Relaxed surfaces of Mn3As2O8 (P21/c)

Miller indices refer to the conventional cell with roughly a = 9.1 Å, b = 11.8 Å, c = 6.4 Å, beta = 98.7°. A slab's termination, or an adsorbate's site, needn't be the most stable one. Unless it was free, the lattice is the bulk crystal's, which may come from another functional.

A (10-1) slab (16 As, 24 Mn and 64 O atoms), relaxed in r2SCAN+U:
104
Lattice="10.335 0 0 0 11.8176 0 0 0 25.4504" pbc="T T F"
O 7.735 0.967 7.056
O 9.488 3.114 7.482
O 10.008 6.469 7.747
Mn 6.193 0.08 7.938
O 1.825 4.982 7.913
O 2.136 1.248 7.973
As 5.3 6.629 7.983
O 1.437 8.703 8.009
As 8.635 1.847 8.161
O 4.995 1.863 8.206
Mn 0.1 4.667 8.222
O 4.225 11.196 8.39
O 4.382 5.12 8.498
As 3.611 0.988 8.664
Mn 3.216 9.377 8.727
O 6.716 6.014 8.795
As 0.423 7.605 8.755
Mn 5.881 3.723 8.885
O 9.615 0.762 9.041
O 4.521 7.761 9.136
O 7.55 2.518 9.317
O 7.129 10.679 9.331
Mn 2.75 5.508 9.363
O 9.483 8.426 9.538
Mn 9.518 10.536 9.61
Mn 1.113 1.35 9.871
O 0.75 3.406 10.002
O 9.188 5.141 10.022
O 1.317 6.754 9.99
Mn 7.89 6.761 10.238
O 3.286 1.27 10.316
O 1.124 11.069 10.344
O 2.947 9.192 10.799
O 5.784 3.704 11.017
As 6.928 10.908 10.998
As 10.081 4.211 11.114
O 3.451 5.226 11.126
Mn 4.709 8.168 11.242
O 6.156 0.559 11.351
Mn 7.322 2.318 11.436
O 8.555 10.922 11.482
O 5.888 6.446 11.609
As 1.921 10.273 11.623
As 5.015 5.014 11.763
O 6.143 9.635 11.762
O 9.082 3.213 12.027
O 8.769 7.218 12.057
Mn 4.014 1.03 12.174
O 0.638 5.073 12.248
Mn 0.683 7.25 12.219
O 0.746 9.378 12.474
O 2.85 11.191 12.669
O 0.335 0.608 12.809
O 2.399 2.478 12.975
O 4.61 4.57 13.344
O 2.467 6.759 13.281
Mn 9.482 10.802 13.297
Mn 2.387 4.596 13.376
O 4.459 8.554 13.38
O 7.339 2.23 13.691
As 8.427 6.82 13.668
As 1.243 1.567 13.823
O 7.584 5.37 13.9
O 4.928 0.968 14.005
Mn 6.155 9.54 13.989
O 7.327 11.301 14.117
Mn 8.79 3.664 14.178
O 9.988 6.712 14.309
As 3.467 7.597 14.336
O 7.642 8.126 14.417
As 6.563 0.955 14.467
O 0.188 2.627 14.633
O 2.048 0.832 15.141
Mn 5.523 4.938 15.151
O 10.228 10.586 15.16
O 4.299 6.61 15.411
O 2.59 8.552 15.445
O 1.694 4.983 15.533
Mn 2.104 10.556 15.508
Mn 3.999 1.363 15.903
O 3.946 3.484 15.998
O 6.386 1.185 16.138
O 6.001 9.348 16.133
Mn 0.083 5.925 16.184
O 9.299 4.202 16.311
O 3.929 11.108 16.409
Mn 7.782 8.322 16.523
Mn 0.089 2.422 16.715
O 6.638 4.785 16.741
As 2.679 4.298 16.803
As 9.97 10.919 16.812
O 8.724 6.57 16.917
O 9.317 0.692 17.073
Mn 2.803 7.368 17.144
O 1.054 7.102 17.169
As 4.883 9.989 17.28
O 8.605 10.041 17.334
As 8.103 4.949 17.542
O 1.131 10.69 17.462
Mn 7.32 11.781 17.521
O 1.753 3.146 17.59
O 3.224 5.564 17.773
O 4.022 8.705 17.928
O 5.792 10.846 18.399

A (10-1) slab with H added as an adsorbate (16 As, 1 H, 24 Mn and 64 O atoms, net moment 1 μB), relaxed in r2SCAN+U with the first 32 atoms held:
105
Lattice="10.335 0 0 0 11.8176 0 0 0 25.4504" pbc="T T F"
O 7.85 0.954 5.819
O 9.523 3.141 6.23
O 1.616 4.858 6.639
O 9.988 6.674 6.559
Mn 6.258 0.1 6.671
O 2.172 1.252 6.725
O 1.717 8.552 6.725
Mn 10.166 4.846 6.767
As 5.135 6.519 6.786
O 5.024 1.878 6.856
As 8.67 1.881 6.941
O 4.298 11.221 7.147
As 3.663 1.003 7.384
O 4.196 5.093 7.444
O 6.608 5.794 7.479
Mn 3.376 9.373 7.488
Mn 5.815 3.708 7.634
As 0.578 7.682 7.58
O 9.684 0.888 7.877
O 4.748 7.832 7.914
O 7.533 2.524 8.047
O 7.189 10.725 8.075
Mn 2.456 4.994 8.227
O 9.777 8.653 8.354
Mn 9.591 10.662 8.397
Mn 1.211 1.434 8.653
O 9.169 5.044 8.713
O 1.3 6.696 8.804
O 1.016 3.525 8.935
O 3.383 1.368 9.03
Mn 7.634 6.441 9.093
O 1.215 11.163 9.112
O 2.959 9.183 9.537
As 6.948 10.917 9.738
O 5.75 3.609 9.791
As 10.107 4.225 9.872
O 3.287 4.891 9.979
Mn 4.723 8.164 9.991
O 6.168 0.563 10.094
Mn 7.357 2.292 10.185
O 8.566 10.958 10.246
O 5.736 6.316 10.281
As 1.973 10.302 10.367
As 4.897 4.87 10.526
O 6.149 9.649 10.495
O 9.151 3.131 10.713
O 8.648 7.212 10.712
Mn 4.049 1.057 10.918
Mn 0.667 7.311 10.886
O 0.478 5.144 11.091
O 0.796 9.419 11.23
O 2.946 11.185 11.4
O 0.367 0.573 11.553
O 2.398 2.445 11.753
O 2.513 6.736 11.948
Mn 9.496 10.794 12.038
Mn 2.319 4.563 12.096
O 4.507 8.512 12.118
O 4.6 4.545 12.152
O 7.359 2.267 12.449
As 8.405 6.884 12.36
As 1.244 1.526 12.595
O 7.657 5.388 12.616
Mn 6.139 9.618 12.715
O 4.967 0.95 12.756
O 7.365 11.326 12.867
Mn 8.833 3.698 12.951
O 9.979 6.967 12.98
As 3.463 7.583 13.029
O 7.536 8.127 13.119
As 6.6 0.979 13.223
O 0.176 2.575 13.403
O 2.05 0.758 13.886
Mn 5.535 4.868 13.927
O 10.22 10.613 13.904
O 2.543 8.481 14.139
O 1.796 4.964 14.189
O 4.292 6.643 14.209
Mn 2.054 10.492 14.282
Mn 3.989 1.303 14.631
O 3.999 3.382 14.726
Mn 0.116 6.158 14.838
O 5.883 9.376 14.841
O 6.428 1.186 14.896
O 9.228 4.202 15.076
O 3.834 11.116 15.213
Mn 7.561 8.239 15.258
As 2.669 4.17 15.439
Mn 10.285 2.44 15.486
O 6.585 4.89 15.529
As 9.893 10.81 15.561
O 8.624 6.647 15.753
Mn 3.061 7.173 15.763
O 9.353 0.599 15.922
As 4.818 9.999 16.043
O 8.472 9.985 15.987
O 1.736 3.033 16.227
O 0.99 10.315 16.232
As 8.093 5.007 16.298
O 1.273 7.286 16.267
Mn 7.296 11.763 16.287
H 1.041 8.221 16.423
O 3.21 5.422 16.452
O 3.95 8.716 16.668
O 5.752 10.839 17.151

A (10-1) slab with H added as an adsorbate (16 As, 1 H, 24 Mn and 64 O atoms, net moment 1 μB), relaxed in r2SCAN+U with the first 32 atoms held:
105
Lattice="10.335 0 0 0 11.8176 0 0 0 25.4504" pbc="T T F"
O 7.85 0.954 5.819
O 9.523 3.141 6.23
O 1.616 4.858 6.639
O 9.988 6.674 6.559
Mn 6.258 0.1 6.671
O 2.172 1.252 6.725
O 1.717 8.552 6.725
Mn 10.166 4.846 6.767
As 5.135 6.519 6.786
O 5.024 1.878 6.856
As 8.67 1.881 6.941
O 4.298 11.221 7.147
As 3.663 1.003 7.384
O 4.196 5.093 7.444
O 6.608 5.794 7.479
Mn 3.376 9.373 7.488
Mn 5.815 3.708 7.634
As 0.578 7.682 7.58
O 9.684 0.888 7.877
O 4.748 7.832 7.914
O 7.533 2.524 8.047
O 7.189 10.725 8.075
Mn 2.456 4.994 8.227
O 9.777 8.653 8.354
Mn 9.591 10.662 8.397
Mn 1.211 1.434 8.653
O 9.169 5.044 8.713
O 1.3 6.696 8.804
O 1.016 3.525 8.935
O 3.383 1.368 9.03
Mn 7.634 6.441 9.093
O 1.215 11.163 9.112
O 2.965 9.2 9.54
As 6.958 10.903 9.743
O 5.765 3.606 9.752
As 10.117 4.239 9.872
O 3.283 4.898 9.975
Mn 4.707 8.162 10.025
O 6.175 0.549 10.106
Mn 7.361 2.278 10.172
O 5.727 6.305 10.32
O 8.575 10.948 10.256
As 1.97 10.308 10.373
As 4.896 4.845 10.503
O 6.167 9.628 10.496
O 9.143 3.157 10.718
O 8.607 7.158 10.728
Mn 4.059 1.057 10.919
Mn 0.73 7.304 10.926
O 0.497 5.141 11.097
O 0.793 9.418 11.227
O 2.915 11.216 11.411
O 0.343 0.585 11.593
O 2.413 2.434 11.728
O 2.541 6.753 12.002
O 4.624 4.412 12.105
Mn 2.362 4.565 12.103
O 4.433 8.627 12.128
Mn 9.502 10.783 12.07
O 7.364 2.277 12.437
As 8.396 6.885 12.382
As 1.267 1.534 12.595
O 7.653 5.386 12.736
Mn 6.116 9.624 12.732
O 4.973 0.964 12.767
Mn 8.871 3.665 12.901
O 7.372 11.334 12.872
O 9.983 6.96 12.951
As 3.531 7.576 13.092
O 7.56 8.153 13.127
As 6.609 0.99 13.223
O 0.222 2.622 13.397
Mn 5.646 4.943 13.772
O 2.062 0.798 13.915
O 10.268 10.549 13.927
O 4.525 6.621 14.04
O 1.935 4.911 14.165
O 2.634 8.46 14.243
Mn 2.135 10.488 14.288
Mn 4.013 1.354 14.653
Mn 0.223 6.103 14.735
O 4.178 3.438 14.84
O 6.458 1.223 14.893
O 6.006 9.457 14.884
O 9.276 4.163 15.145
O 3.914 11.138 15.212
Mn 7.722 8.368 15.255
Mn 0.167 2.436 15.487
As 2.829 4.281 15.488
O 6.635 4.644 15.577
O 8.524 6.575 15.628
As 10.01 10.9 15.577
O 9.389 0.686 15.831
Mn 2.856 7.372 16.066
O 8.625 10.045 16.086
As 4.91 10.053 16.073
H 5.988 4.323 16.22
O 1.172 7.034 16.152
O 1.161 10.64 16.237
O 1.881 3.135 16.273
As 8.287 5.016 16.348
Mn 7.38 11.796 16.253
O 3.428 5.528 16.455
O 4.105 8.754 16.747
O 5.827 10.935 17.166

A (10-1) slab with H added as an adsorbate (16 As, 1 H, 24 Mn and 64 O atoms, net moment 1 μB), relaxed in r2SCAN+U with the first 32 atoms held:
105
Lattice="10.335 0 0 0 11.8176 0 0 0 25.4504" pbc="T T F"
O 7.85 0.954 5.819
O 9.523 3.141 6.23
O 1.616 4.858 6.639
O 9.988 6.674 6.559
Mn 6.258 0.1 6.671
O 2.172 1.252 6.725
O 1.717 8.552 6.725
Mn 10.166 4.846 6.767
As 5.135 6.519 6.786
O 5.024 1.878 6.856
As 8.67 1.881 6.941
O 4.298 11.221 7.147
As 3.663 1.003 7.384
O 4.196 5.093 7.444
O 6.608 5.794 7.479
Mn 3.376 9.373 7.488
Mn 5.815 3.708 7.634
As 0.578 7.682 7.58
O 9.684 0.888 7.877
O 4.748 7.832 7.914
O 7.533 2.524 8.047
O 7.189 10.725 8.075
Mn 2.456 4.994 8.227
O 9.777 8.653 8.354
Mn 9.591 10.662 8.397
Mn 1.211 1.434 8.653
O 9.169 5.044 8.713
O 1.3 6.696 8.804
O 1.016 3.525 8.935
O 3.383 1.368 9.03
Mn 7.634 6.441 9.093
O 1.215 11.163 9.112
O 2.982 9.22 9.545
As 6.941 10.884 9.743
O 5.744 3.594 9.755
As 10.112 4.228 9.872
O 3.286 4.923 9.972
O 6.149 0.527 10.095
Mn 4.69 8.129 10.053
Mn 7.354 2.266 10.153
O 5.74 6.299 10.299
O 8.56 10.936 10.255
As 1.94 10.28 10.363
As 4.895 4.846 10.509
O 6.15 9.607 10.493
O 9.137 3.147 10.704
O 8.672 7.153 10.739
Mn 4.029 1.071 10.914
Mn 0.706 7.267 10.91
O 0.509 5.131 11.08
O 0.769 9.399 11.219
O 2.847 11.176 11.481
O 0.297 0.631 11.594
O 2.381 2.478 11.659
O 2.495 6.744 12.003
O 4.614 4.438 12.113
Mn 2.348 4.605 12.138
Mn 9.457 10.819 12.083
O 4.387 8.593 12.155
O 7.377 2.203 12.349
As 8.386 6.837 12.379
As 1.222 1.625 12.558
O 7.568 5.372 12.626
O 4.955 0.959 12.73
Mn 6.087 9.561 12.747
Mn 8.77 3.668 12.929
O 7.34 11.282 12.868
O 9.959 6.788 13.015
As 3.444 7.569 13.142
O 7.583 8.141 13.102
As 6.595 0.963 13.173
O 0.238 2.743 13.371
Mn 2.298 10.588 13.617
O 2.037 0.862 13.846
Mn 5.616 4.969 13.814
O 0.098 10.539 13.855
O 4.404 6.598 14.082
O 2.471 8.576 14.104
O 1.758 5.148 14.284
Mn 3.987 1.383 14.607
O 3.867 3.444 14.63
O 6.495 1.25 14.831
Mn 0.164 6.255 14.867
O 5.882 9.351 14.891
O 3.878 11.163 14.993
O 8.955 3.974 15.051
Mn 7.573 8.235 15.242
Mn 10.308 2.442 15.457
As 2.652 4.283 15.477
O 8.658 6.557 15.473
As 10.068 10.729 15.505
O 6.44 5.027 15.598
O 9.525 0.53 15.83
O 8.579 9.96 15.835
As 4.818 10.145 16.003
Mn 7.443 11.762 16.134
As 8.035 4.986 16.231
O 1.641 3.233 16.278
O 0.943 6.797 16.312
Mn 2.099 8.348 16.276
O 1.051 10.205 16.349
H 4.432 5.299 16.377
O 3.482 5.278 16.613
O 3.9 9.045 16.832
O 5.789 11.087 16.997

A (10-1) slab with H added as an adsorbate (16 As, 1 H, 24 Mn and 64 O atoms, net moment 1 μB), relaxed in r2SCAN+U with the first 32 atoms held:
105
Lattice="10.335 0 0 0 11.8176 0 0 0 25.4504" pbc="T T F"
O 7.85 0.954 5.819
O 9.523 3.141 6.23
O 1.616 4.858 6.639
O 9.988 6.674 6.559
Mn 6.258 0.1 6.671
O 2.172 1.252 6.725
O 1.717 8.552 6.725
Mn 10.166 4.846 6.767
As 5.135 6.519 6.786
O 5.024 1.878 6.856
As 8.67 1.881 6.941
O 4.298 11.221 7.147
As 3.663 1.003 7.384
O 4.196 5.093 7.444
O 6.608 5.794 7.479
Mn 3.376 9.373 7.488
Mn 5.815 3.708 7.634
As 0.578 7.682 7.58
O 9.684 0.888 7.877
O 4.748 7.832 7.914
O 7.533 2.524 8.047
O 7.189 10.725 8.075
Mn 2.456 4.994 8.227
O 9.777 8.653 8.354
Mn 9.591 10.662 8.397
Mn 1.211 1.434 8.653
O 9.169 5.044 8.713
O 1.3 6.696 8.804
O 1.016 3.525 8.935
O 3.383 1.368 9.03
Mn 7.634 6.441 9.093
O 1.215 11.163 9.112
O 2.965 9.19 9.542
As 6.941 10.899 9.74
O 5.72 3.582 9.778
As 10.111 4.228 9.867
O 3.275 4.925 9.979
Mn 4.715 8.139 10.004
O 6.147 0.538 10.093
Mn 7.339 2.27 10.161
O 8.559 10.963 10.247
O 5.749 6.288 10.274
As 1.967 10.298 10.369
As 4.886 4.855 10.517
O 6.16 9.619 10.493
O 9.138 3.132 10.688
O 8.673 7.167 10.755
Mn 4.046 1.056 10.914
Mn 0.681 7.295 10.906
O 0.477 5.128 11.101
O 0.776 9.412 11.212
O 2.92 11.195 11.413
O 0.345 0.595 11.549
O 2.388 2.476 11.735
O 2.459 6.736 12.016
Mn 9.495 10.792 12.033
O 4.583 4.506 12.134
O 4.521 8.45 12.106
Mn 2.319 4.593 12.155
O 7.369 2.228 12.385
As 8.396 6.835 12.397
As 1.234 1.557 12.57
O 7.597 5.36 12.635
Mn 6.102 9.584 12.736
O 4.945 0.996 12.761
Mn 8.811 3.679 12.842
O 7.316 11.306 12.874
O 9.946 6.822 13.077
As 3.447 7.589 13.08
O 7.559 8.12 13.133
As 6.584 0.982 13.204
O 0.171 2.635 13.36
O 2.014 0.821 13.896
Mn 5.466 4.913 13.923
O 10.23 10.607 13.89
O 2.605 8.604 14.113
O 4.264 6.601 14.184
Mn 2.123 10.552 14.272
O 1.646 5.023 14.363
Mn 3.966 1.397 14.626
O 3.885 3.474 14.672
O 6.467 1.271 14.866
Mn 0.032 5.974 14.94
O 5.921 9.409 14.903
O 9.279 4.256 15.06
Mn 7.653 8.331 15.227
O 3.907 11.213 15.211
Mn 0.035 2.423 15.427
O 6.603 4.886 15.509
As 9.954 10.862 15.544
As 2.649 4.238 15.582
O 8.699 6.629 15.669
O 9.373 0.652 15.859
O 1.028 7.154 16.031
Mn 3.118 7.333 16.022
O 8.557 10.016 16.026
As 4.881 10.122 16.094
O 1.07 10.467 16.221
Mn 7.369 0.043 16.257
O 1.733 3.02 16.283
As 8.077 4.992 16.293
H 0.551 7.942 16.314
O 3.244 5.37 16.628
O 4.031 8.918 16.852
O 5.837 11.01 17.149

A (10-1) slab (16 As, 24 Mn and 64 O atoms), relaxed in r2SCAN+U with the first 32 atoms held:
104
Lattice="10.335 0 0 0 11.8176 0 0 0 25.4504" pbc="T T F"
O 7.85 0.954 5.819
O 9.523 3.141 6.23
O 1.616 4.858 6.639
O 9.988 6.674 6.559
Mn 6.258 0.1 6.671
O 2.172 1.252 6.725
O 1.717 8.552 6.725
Mn 10.166 4.846 6.767
As 5.135 6.519 6.786
O 5.024 1.878 6.856
As 8.67 1.881 6.941
O 4.298 11.221 7.147
As 3.663 1.003 7.384
O 4.196 5.093 7.444
O 6.608 5.794 7.479
Mn 3.376 9.373 7.488
Mn 5.815 3.708 7.634
As 0.578 7.682 7.58
O 9.684 0.888 7.877
O 4.748 7.832 7.914
O 7.533 2.524 8.047
O 7.189 10.725 8.075
Mn 2.456 4.994 8.227
O 9.777 8.653 8.354
Mn 9.591 10.662 8.397
Mn 1.211 1.434 8.653
O 9.169 5.044 8.713
O 1.3 6.696 8.804
O 1.016 3.525 8.935
O 3.383 1.368 9.03
Mn 7.634 6.441 9.093
O 1.215 11.163 9.112
O 2.962 9.195 9.54
As 6.951 10.902 9.741
O 5.739 3.598 9.782
As 10.108 4.224 9.866
O 3.281 4.914 9.98
Mn 4.713 8.154 10.002
O 6.157 0.542 10.099
Mn 7.343 2.274 10.172
O 5.736 6.304 10.29
O 8.567 10.963 10.254
As 1.968 10.304 10.372
As 4.891 4.859 10.526
O 6.169 9.619 10.491
O 9.141 3.128 10.695
O 8.665 7.177 10.726
Mn 4.048 1.06 10.914
Mn 0.664 7.305 10.894
O 0.48 5.131 11.09
O 0.784 9.421 11.225
O 2.927 11.199 11.412
O 0.369 0.581 11.573
O 2.398 2.476 11.726
O 2.468 6.769 11.973
O 4.585 4.502 12.142
Mn 2.318 4.6 12.114
O 4.48 8.535 12.11
Mn 9.5 10.796 12.055
O 7.372 2.235 12.423
As 8.407 6.839 12.372
As 1.255 1.561 12.581
O 7.603 5.368 12.615
Mn 6.137 9.576 12.726
O 4.947 1.012 12.758
Mn 8.819 3.68 12.871
O 7.327 11.315 12.882
O 9.968 6.831 13.017
As 3.456 7.594 13.051
O 7.596 8.132 13.118
As 6.581 0.981 13.219
O 0.187 2.624 13.372
O 2.057 0.841 13.908
Mn 5.498 4.935 13.918
O 10.233 10.596 13.921
O 4.267 6.605 14.139
O 2.592 8.567 14.155
O 1.679 4.998 14.258
Mn 2.104 10.567 14.271
Mn 4.006 1.381 14.65
O 3.925 3.494 14.785
O 6.406 1.222 14.89
Mn 0.068 5.96 14.882
O 5.996 9.361 14.868
O 9.286 4.238 15.01
Mn 7.785 8.349 15.225
O 3.936 11.125 15.153
Mn 0.055 2.448 15.453
O 6.626 4.838 15.496
As 2.645 4.321 15.551
O 8.72 6.6 15.636
As 9.97 10.931 15.571
O 9.316 0.703 15.829
O 1.035 7.143 15.857
Mn 2.788 7.393 15.857
As 4.884 9.998 16.019
O 8.6 10.053 16.08
O 1.129 10.698 16.225
O 1.697 3.193 16.344
As 8.11 4.981 16.263
Mn 7.317 11.793 16.268
O 3.184 5.597 16.511
O 4.01 8.718 16.655
O 5.793 10.849 17.143

A (10-1) slab with OH added as an adsorbate (16 As, 1 H, 24 Mn and 65 O atoms, net moment 1 μB), relaxed in r2SCAN+U with the first 32 atoms held:
106
Lattice="10.335 0 0 0 11.8176 0 0 0 25.4504" pbc="T T F"
O 7.85 0.954 5.819
O 9.523 3.141 6.23
O 1.616 4.858 6.639
O 9.988 6.674 6.559
Mn 6.258 0.1 6.671
O 2.172 1.252 6.725
O 1.717 8.552 6.725
Mn 10.166 4.846 6.767
As 5.135 6.519 6.786
O 5.024 1.878 6.856
As 8.67 1.881 6.941
O 4.298 11.221 7.147
As 3.663 1.003 7.384
O 4.196 5.093 7.444
O 6.608 5.794 7.479
Mn 3.376 9.373 7.488
Mn 5.815 3.708 7.634
As 0.578 7.682 7.58
O 9.684 0.888 7.877
O 4.748 7.832 7.914
O 7.533 2.524 8.047
O 7.189 10.725 8.075
Mn 2.456 4.994 8.227
O 9.777 8.653 8.354
Mn 9.591 10.662 8.397
Mn 1.211 1.434 8.653
O 9.169 5.044 8.713
O 1.3 6.696 8.804
O 1.016 3.525 8.935
O 3.383 1.368 9.03
Mn 7.634 6.441 9.093
O 1.215 11.163 9.112
O 2.951 9.183 9.536
As 6.951 10.905 9.737
O 5.733 3.594 9.791
As 10.108 4.223 9.868
O 3.281 4.927 9.986
Mn 4.706 8.147 9.993
O 6.155 0.543 10.091
Mn 7.343 2.272 10.183
O 8.571 10.968 10.239
O 5.74 6.303 10.29
As 1.972 10.305 10.37
As 4.891 4.861 10.531
O 6.172 9.61 10.471
O 9.146 3.124 10.701
O 8.672 7.171 10.73
Mn 4.048 1.066 10.92
Mn 0.655 7.314 10.886
O 0.478 5.134 11.09
O 0.781 9.43 11.227
O 2.942 11.198 11.396
O 0.385 0.595 11.6
O 2.388 2.496 11.78
O 2.436 6.787 12.003
Mn 9.504 10.812 12.034
Mn 2.313 4.617 12.125
O 4.474 8.522 12.096
O 4.583 4.517 12.151
O 7.395 2.194 12.444
As 8.409 6.814 12.372
As 1.259 1.561 12.633
O 7.616 5.336 12.594
Mn 6.146 9.554 12.679
O 4.968 0.984 12.75
O 7.347 11.27 12.804
Mn 8.825 3.656 12.883
O 9.963 6.828 13.032
As 3.442 7.616 13.059
O 7.569 8.089 13.116
As 6.605 0.919 13.218
O 0.168 2.588 13.449
O 2.09 0.823 13.927
Mn 5.481 4.947 13.931
O 10.209 10.626 13.922
O 4.24 6.617 14.153
O 2.625 8.609 14.181
O 1.673 4.999 14.274
Mn 2.09 10.58 14.367
Mn 4.061 1.382 14.65
O 3.927 3.493 14.801
O 5.955 9.348 14.813
O 6.424 1.084 14.887
Mn 0.086 6 14.91
O 9.256 4.299 15.034
Mn 7.733 8.346 15.208
O 3.922 11.16 15.25
Mn 10.307 2.517 15.534
O 6.613 5.08 15.497
As 9.894 10.971 15.549
As 2.639 4.315 15.562
O 8.774 6.683 15.692
O 9.242 0.737 15.853
O 1.093 7.166 15.873
Mn 2.851 7.385 15.869
As 4.925 10.014 16.005
O 8.44 10.173 16.005
As 8.091 5.073 16.29
O 1.011 10.694 16.272
O 1.678 3.2 16.358
Mn 7.401 0.057 16.512
O 3.199 5.585 16.522
O 4.066 8.753 16.692
O 5.91 10.843 17.113
O 7.18 1.436 17.652
H 6.395 1.353 18.205

A (10-1) slab with O added as an adsorbate (16 As, 24 Mn and 65 O atoms, net moment 2 μB), relaxed in r2SCAN+U with the first 32 atoms held:
105
Lattice="10.335 0 0 0 11.8176 0 0 0 25.4504" pbc="T T F"
O 7.85 0.954 5.819
O 9.523 3.141 6.23
O 1.616 4.858 6.639
O 9.988 6.674 6.559
Mn 6.258 0.1 6.671
O 2.172 1.252 6.725
O 1.717 8.552 6.725
Mn 10.166 4.846 6.767
As 5.135 6.519 6.786
O 5.024 1.878 6.856
As 8.67 1.881 6.941
O 4.298 11.221 7.147
As 3.663 1.003 7.384
O 4.196 5.093 7.444
O 6.608 5.794 7.479
Mn 3.376 9.373 7.488
Mn 5.815 3.708 7.634
As 0.578 7.682 7.58
O 9.684 0.888 7.877
O 4.748 7.832 7.914
O 7.533 2.524 8.047
O 7.189 10.725 8.075
Mn 2.456 4.994 8.227
O 9.777 8.653 8.354
Mn 9.591 10.662 8.397
Mn 1.211 1.434 8.653
O 9.169 5.044 8.713
O 1.3 6.696 8.804
O 1.016 3.525 8.935
O 3.383 1.368 9.03
Mn 7.634 6.441 9.093
O 1.215 11.163 9.112
O 2.96 9.191 9.534
As 6.95 10.903 9.738
O 5.734 3.589 9.793
As 10.107 4.223 9.868
O 3.281 4.918 9.983
Mn 4.706 8.143 9.992
O 6.16 0.545 10.106
Mn 7.347 2.273 10.184
O 8.57 10.964 10.239
O 5.739 6.299 10.287
As 1.979 10.31 10.368
As 4.89 4.857 10.53
O 6.166 9.611 10.469
O 9.136 3.132 10.703
O 8.671 7.176 10.725
Mn 4.056 1.076 10.927
Mn 0.663 7.31 10.891
O 0.481 5.129 11.09
O 0.795 9.429 11.226
O 2.942 11.214 11.393
O 0.361 0.606 11.586
O 2.414 2.476 11.76
O 2.445 6.774 11.994
Mn 9.514 10.793 12.024
O 4.584 4.511 12.149
Mn 2.314 4.606 12.13
O 4.458 8.529 12.088
As 8.414 6.832 12.37
O 7.408 2.199 12.495
As 1.253 1.569 12.604
O 7.615 5.357 12.6
Mn 6.133 9.546 12.679
O 4.977 1.016 12.785
O 7.338 11.265 12.798
Mn 8.832 3.684 12.89
O 9.975 6.839 13.014
As 3.441 7.61 13.056
O 7.587 8.115 13.111
As 6.614 0.909 13.23
O 0.209 2.653 13.401
O 2.043 0.818 13.917
Mn 5.495 4.955 13.922
O 10.188 10.573 13.909
O 4.259 6.623 14.143
O 2.603 8.591 14.172
O 1.691 5.025 14.276
Mn 2.05 10.561 14.377
Mn 3.981 1.381 14.645
O 3.932 3.494 14.785
O 5.94 9.346 14.797
O 6.439 1.013 14.921
Mn 0.096 6.021 14.897
O 9.286 4.312 15.025
Mn 7.748 8.399 15.208
O 3.898 11.156 15.192
Mn 0.017 2.529 15.496
O 6.634 4.98 15.49
As 9.852 11.017 15.515
As 2.659 4.331 15.559
O 8.754 6.695 15.642
O 9.218 0.799 15.708
O 1.091 7.168 15.893
Mn 2.848 7.397 15.877
As 4.911 10.035 15.981
O 8.403 10.239 15.995
O 1.704 3.207 16.347
As 8.113 5.08 16.276
O 0.968 10.768 16.255
Mn 7.339 0.176 16.474
O 3.226 5.597 16.516
O 4.047 8.776 16.671
O 5.87 10.893 17.073
O 7.414 1.093 17.808

A (10-1) slab with O2H added as an adsorbate (16 As, 1 H, 24 Mn and 66 O atoms, net moment 1 μB), relaxed in r2SCAN+U with the first 32 atoms held:
107
Lattice="10.335 0 0 0 11.8176 0 0 0 25.4504" pbc="T T F"
O 7.85 0.954 5.819
O 9.523 3.141 6.23
O 1.616 4.858 6.639
O 9.988 6.674 6.559
Mn 6.258 0.1 6.671
O 2.172 1.252 6.725
O 1.717 8.552 6.725
Mn 10.166 4.846 6.767
As 5.135 6.519 6.786
O 5.024 1.878 6.856
As 8.67 1.881 6.941
O 4.298 11.221 7.147
As 3.663 1.003 7.384
O 4.196 5.093 7.444
O 6.608 5.794 7.479
Mn 3.376 9.373 7.488
Mn 5.815 3.708 7.634
As 0.578 7.682 7.58
O 9.684 0.888 7.877
O 4.748 7.832 7.914
O 7.533 2.524 8.047
O 7.189 10.725 8.075
Mn 2.456 4.994 8.227
O 9.777 8.653 8.354
Mn 9.591 10.662 8.397
Mn 1.211 1.434 8.653
O 9.169 5.044 8.713
O 1.3 6.696 8.804
O 1.016 3.525 8.935
O 3.383 1.368 9.03
Mn 7.634 6.441 9.093
O 1.215 11.163 9.112
O 2.962 9.195 9.54
As 6.953 10.903 9.741
O 5.739 3.598 9.784
As 10.108 4.225 9.867
O 3.281 4.914 9.98
Mn 4.714 8.154 9.999
O 6.159 0.544 10.097
Mn 7.344 2.274 10.177
O 5.736 6.305 10.288
O 8.568 10.965 10.255
As 1.969 10.304 10.372
As 4.891 4.859 10.525
O 6.17 9.621 10.491
O 9.139 3.132 10.699
O 8.662 7.179 10.727
Mn 4.054 1.057 10.911
Mn 0.664 7.307 10.893
O 0.482 5.131 11.089
O 0.784 9.422 11.225
O 2.927 11.2 11.411
O 0.367 0.583 11.582
O 2.411 2.471 11.723
O 2.469 6.771 11.974
O 4.587 4.506 12.142
Mn 2.319 4.599 12.116
O 4.485 8.534 12.11
Mn 9.499 10.794 12.058
O 7.377 2.231 12.439
As 8.411 6.847 12.375
As 1.262 1.564 12.579
O 7.604 5.378 12.622
Mn 6.144 9.577 12.717
O 4.951 1.002 12.754
Mn 8.82 3.684 12.876
O 7.329 11.311 12.883
O 9.976 6.836 13.01
As 3.458 7.597 13.049
O 7.611 8.148 13.12
As 6.583 0.974 13.23
O 0.208 2.648 13.361
O 2.058 0.841 13.909
Mn 5.51 4.945 13.914
O 10.22 10.568 13.927
O 4.265 6.607 14.142
O 2.6 8.573 14.157
O 1.686 5.004 14.264
Mn 2.088 10.567 14.281
Mn 4.009 1.389 14.633
O 3.937 3.502 14.777
O 6.381 1.213 14.897
Mn 0.068 5.969 14.879
O 5.987 9.344 14.866
O 9.293 4.252 15.009
Mn 7.822 8.397 15.225
O 3.931 11.126 15.174
Mn 0.079 2.477 15.446
O 6.632 4.831 15.496
As 2.659 4.325 15.551
O 8.715 6.617 15.618
As 9.958 10.956 15.568
O 9.35 0.744 15.782
Mn 2.786 7.381 15.847
O 1.032 7.149 15.86
As 4.868 9.968 15.999
O 8.579 10.113 16.107
O 1.117 10.712 16.225
O 1.724 3.191 16.347
As 8.112 4.999 16.263
Mn 7.351 0.115 16.373
O 3.19 5.601 16.516
O 3.999 8.703 16.663
O 5.794 10.783 17.15
O 6.901 1.252 18.237
H 5.602 11.75 18.302
O 5.868 0.747 18.881
